Relaxed structures: I-42d CuInS2(110) on Fd-3m Si(100)

2 cells of CuInS2(110) on 6 of Si(100), with [1-10] along [011]; the film is strained by +3.8% and −1.2% in the plane and −1.7% along its normal. The learned potential PET-MAD placed the film on the substrate, for up to three pairs of terminations. DFT then relaxed up to 6 Å on each side of the interface, with the rest of the substrate held and the rest of the film rigid, and the same atoms of each slab alone.

The interface (24 Cu, 12 H, 24 In, 48 S and 102 Si atoms), relaxed in r2SCAN+rVV10:
210
Lattice="7.6806 0 0 0 11.5209 0 0 0 60.48" pbc="T T F"
H 1.923 1.66 7.255
H 5.763 1.66 7.255
H 1.923 5.5 7.255
H 5.763 5.5 7.255
H 1.923 9.34 7.255
H 5.763 9.34 7.255
H 1.915 3.691 8.405
H 5.755 3.691 8.405
H 1.915 7.531 8.405
H 5.755 7.531 8.405
H 1.915 11.371 8.405
H 5.755 11.371 8.405
Si 1.92 2.223 8.629
Si 5.76 2.223 8.629
Si 1.92 6.063 8.629
Si 5.76 6.063 8.629
Si 1.92 9.904 8.629
Si 5.76 9.904 8.629
Si 3.839 1.896 9.92
Si 7.679 1.896 9.92
Si 3.839 5.736 9.92
Si 7.679 5.736 9.92
Si 3.839 9.576 9.92
Si 7.679 9.576 9.92
Si 0 3.818 11.276
Si 3.841 3.818 11.276
Si 0 7.658 11.276
Si 3.841 7.658 11.276
Si 0 11.498 11.276
Si 3.841 11.498 11.276
Si 1.92 0.002 12.632
Si 5.76 0.002 12.632
Si 1.92 3.842 12.632
Si 5.76 3.842 12.632
Si 1.92 7.683 12.632
Si 5.76 7.683 12.632
Si 1.92 1.92 13.987
Si 5.76 1.92 13.987
Si 1.92 5.76 13.987
Si 5.76 5.76 13.987
Si 1.92 9.601 13.987
Si 5.76 9.601 13.987
Si 0 1.92 15.345
Si 3.84 1.92 15.345
Si 0 5.76 15.345
Si 3.84 5.76 15.345
Si 0 9.601 15.345
Si 3.84 9.601 15.345
Si 0 0 16.702
Si 3.84 0 16.702
Si 0 3.84 16.702
Si 3.84 3.84 16.702
Si 0 7.681 16.702
Si 3.84 7.681 16.702
Si 1.92 0 18.06
Si 5.76 0 18.06
Si 1.92 3.84 18.06
Si 5.76 3.84 18.06
Si 1.92 7.681 18.06
Si 5.76 7.681 18.06
Si 1.92 1.92 19.418
Si 5.76 1.92 19.418
Si 1.92 5.76 19.418
Si 5.76 5.76 19.418
Si 1.92 9.601 19.418
Si 5.76 9.601 19.418
Si 0 1.92 20.776
Si 3.84 1.92 20.776
Si 0 5.76 20.776
Si 3.84 5.76 20.776
Si 0 9.601 20.776
Si 3.84 9.601 20.776
Si 0 0 22.133
Si 3.84 0 22.133
Si 0 3.84 22.133
Si 3.84 3.84 22.133
Si 0 7.681 22.133
Si 3.84 7.681 22.133
Si 1.92 0 23.491
Si 5.76 0 23.491
Si 1.92 3.84 23.491
Si 5.76 3.84 23.491
Si 1.92 7.681 23.491
Si 5.76 7.681 23.491
Si 1.92 1.92 24.849
Si 5.76 1.92 24.849
Si 1.92 5.76 24.849
Si 5.76 5.76 24.849
Si 1.92 9.601 24.849
Si 5.76 9.601 24.849
Si -0.001 9.578 26.117
Si 7.68 1.934 26.197
Si 3.842 1.994 26.224
Si 3.839 5.691 26.245
Si 7.679 5.761 26.25
Si 3.84 9.606 26.232
Si 7.679 11.459 27.428
Si 3.841 0.072 27.526
Si 3.829 7.63 27.546
Si 7.675 7.764 27.546
Si 7.675 3.813 27.623
Si 3.839 3.827 27.764
Si 1.879 11.497 28.807
Si 5.802 11.489 28.809
Si 5.737 7.747 28.904
Si 1.924 7.763 28.912
Si 1.859 3.838 29.147
Si 5.814 3.807 29.161
Si 6.441 1.73 30.241
Si 1.198 1.77 30.191
Si 1.231 5.914 30.194
Si 6.487 5.896 30.152
Si 2.187 9.683 30.271
Si 5.478 9.661 30.258
Cu 3.868 10.772 31.57
In 3.794 4.059 31.663
In 7.659 10.069 31.691
S 2.023 0.848 32.028
S 5.718 0.811 32.097
S 5.806 5.939 32.229
S 1.95 6.103 32.228
Cu 0.127 5.024 32.843
S 3.676 9.293 33.706
Cu 1.895 7.807 33.899
In 5.7 7.861 33.92
Cu 5.596 1.965 34.023
S 7.474 3.28 34.105
S 0.083 9.214 34.051
In 1.953 2.106 34.205
S 3.931 3.498 34.221
S 5.798 0.52 35.8
S 1.972 6.383 35.753
Cu 3.771 4.979 35.942
In 7.595 4.977 35.94
In 3.78 10.6 35.85
Cu 7.598 10.626 35.864
S 5.56 6.415 35.966
S 1.745 0.489 36.051
S 3.656 3.454 37.693
S 7.497 9.214 37.693
Cu 1.847 2.021 37.803
In 5.693 2.023 37.804
In 1.853 7.784 37.804
Cu 5.688 7.782 37.803
S 0.044 3.461 37.917
S 3.884 9.221 37.917
S 1.965 0.579 39.602
S 5.805 6.339 39.602
In 3.773 4.904 39.713
Cu 7.609 4.901 39.72
Cu 3.769 10.662 39.72
In 7.613 10.664 39.713
S 5.578 0.575 39.825
S 1.737 6.335 39.825
S 7.497 3.454 41.515
S 3.656 9.214 41.515
In 1.853 2.023 41.627
Cu 5.688 2.021 41.625
Cu 1.847 7.782 41.625
In 5.693 7.784 41.627
S 3.884 3.461 41.739
S 0.044 9.221 41.739
S 5.805 0.579 43.424
S 1.965 6.339 43.424
Cu 3.769 4.901 43.542
In 7.613 4.904 43.535
In 3.773 10.664 43.535
Cu 7.609 10.662 43.542
S 1.737 0.575 43.647
S 5.578 6.335 43.647
S 3.656 3.454 45.337
S 7.497 9.214 45.337
Cu 1.847 2.021 45.448
In 5.693 2.023 45.449
In 1.853 7.784 45.449
Cu 5.688 7.782 45.448
S 0.044 3.461 45.561
S 3.884 9.221 45.561
S 1.965 0.579 47.246
S 5.805 6.339 47.246
In 3.773 4.904 47.358
Cu 7.609 4.901 47.364
Cu 3.769 10.662 47.364
In 7.613 10.664 47.358
S 5.578 0.575 47.47
S 1.737 6.335 47.47
S 7.508 3.462 49.149
S 3.667 9.222 49.149
In 1.835 2.005 49.279
Cu 5.707 2.025 49.3
Cu 1.867 7.785 49.3
In 5.675 7.765 49.279
S 3.874 3.44 49.375
S 0.034 9.201 49.375
S 5.898 0.514 51.045
S 2.057 6.274 51.045
In 0.002 4.928 51.179
In 3.842 10.688 51.179
S 1.735 0.497 51.266
Cu 3.805 4.697 51.337
S 5.575 6.257 51.266
Cu 7.645 10.457 51.337
Cu 1.889 2.358 52.486
In 5.568 2.451 52.517
Cu 5.729 8.118 52.486
In 1.728 8.211 52.517
S 0.027 3.442 53.144
S 3.867 9.203 53.144
S 3.597 3.514 53.268
S 7.437 9.274 53.268

The strained slab of I-42d CuInS2(110) alone (24 Cu, 24 In and 48 S atoms), relaxed in r2SCAN+rVV10:
96
Lattice="7.6806 0 0 0 11.5209 0 0 0 34.56" pbc="T T F"
S 5.482 0.648 6.602
S 1.642 6.408 6.602
S 1.934 0.574 6.702
S 5.774 6.334 6.701
In 3.629 5.343 7.319
In 7.469 11.104 7.319
Cu 7.621 5.24 7.359
Cu 3.781 11 7.359
Cu 5.717 1.852 8.515
Cu 1.877 7.613 8.515
S 7.476 3.393 8.592
S 3.636 9.153 8.592
In 1.9 2.057 8.677
In 5.741 7.817 8.676
S 3.962 3.409 8.801
S 0.122 9.17 8.8
S 5.79 0.571 10.477
S 1.95 6.331 10.477
Cu 3.774 4.903 10.562
In 7.585 4.903 10.585
In 3.744 10.663 10.585
Cu 7.615 10.664 10.562
S 1.728 0.595 10.709
S 5.568 6.356 10.709
S 3.644 3.463 12.392
S 7.484 9.224 12.392
Cu 1.835 2.031 12.502
In 5.68 2.033 12.504
In 1.84 7.793 12.504
Cu 5.675 7.791 12.502
S 0.031 3.47 12.616
S 3.871 9.23 12.616
S 1.952 0.588 14.301
S 5.793 6.349 14.301
In 3.76 4.913 14.412
Cu 7.596 4.911 14.419
Cu 3.756 10.671 14.419
In 7.6 10.673 14.412
S 5.565 0.584 14.524
S 1.725 6.344 14.524
S 7.484 3.463 16.214
S 3.644 9.224 16.214
In 1.84 2.033 16.326
Cu 5.675 2.031 16.325
Cu 1.835 7.791 16.325
In 5.68 7.793 16.326
S 3.871 3.47 16.438
S 0.031 9.23 16.438
S 5.793 0.588 18.123
S 1.952 6.349 18.123
Cu 3.756 4.911 18.241
In 7.6 4.913 18.235
In 3.76 10.673 18.235
Cu 7.596 10.671 18.241
S 1.725 0.584 18.347
S 5.565 6.344 18.347
S 3.644 3.463 20.037
S 7.484 9.224 20.037
Cu 1.835 2.031 20.147
In 5.68 2.033 20.148
In 1.84 7.793 20.148
Cu 5.675 7.791 20.147
S 0.031 3.47 20.26
S 3.871 9.23 20.26
S 1.952 0.588 21.946
S 5.793 6.349 21.946
In 3.76 4.913 22.057
Cu 7.596 4.911 22.064
Cu 3.756 10.671 22.064
In 7.6 10.673 22.057
S 5.565 0.584 22.169
S 1.725 6.344 22.169
S 7.495 3.471 23.848
S 3.655 9.232 23.848
In 1.822 2.014 23.979
Cu 5.694 2.034 24
Cu 1.854 7.795 24
In 5.663 7.775 23.979
S 3.862 3.45 24.074
S 0.021 9.21 24.074
S 5.885 0.523 25.744
S 2.045 6.283 25.744
In 7.67 4.937 25.878
In 3.829 10.698 25.878
S 1.722 0.506 25.965
Cu 3.792 4.706 26.037
S 5.563 6.266 25.965
Cu 7.632 10.466 26.037
Cu 1.876 2.367 27.185
In 5.555 2.46 27.216
Cu 5.717 8.127 27.185
In 1.715 8.221 27.216
S 0.014 3.452 27.843
S 3.855 9.212 27.843
S 3.584 3.523 27.967
S 7.424 9.283 27.967
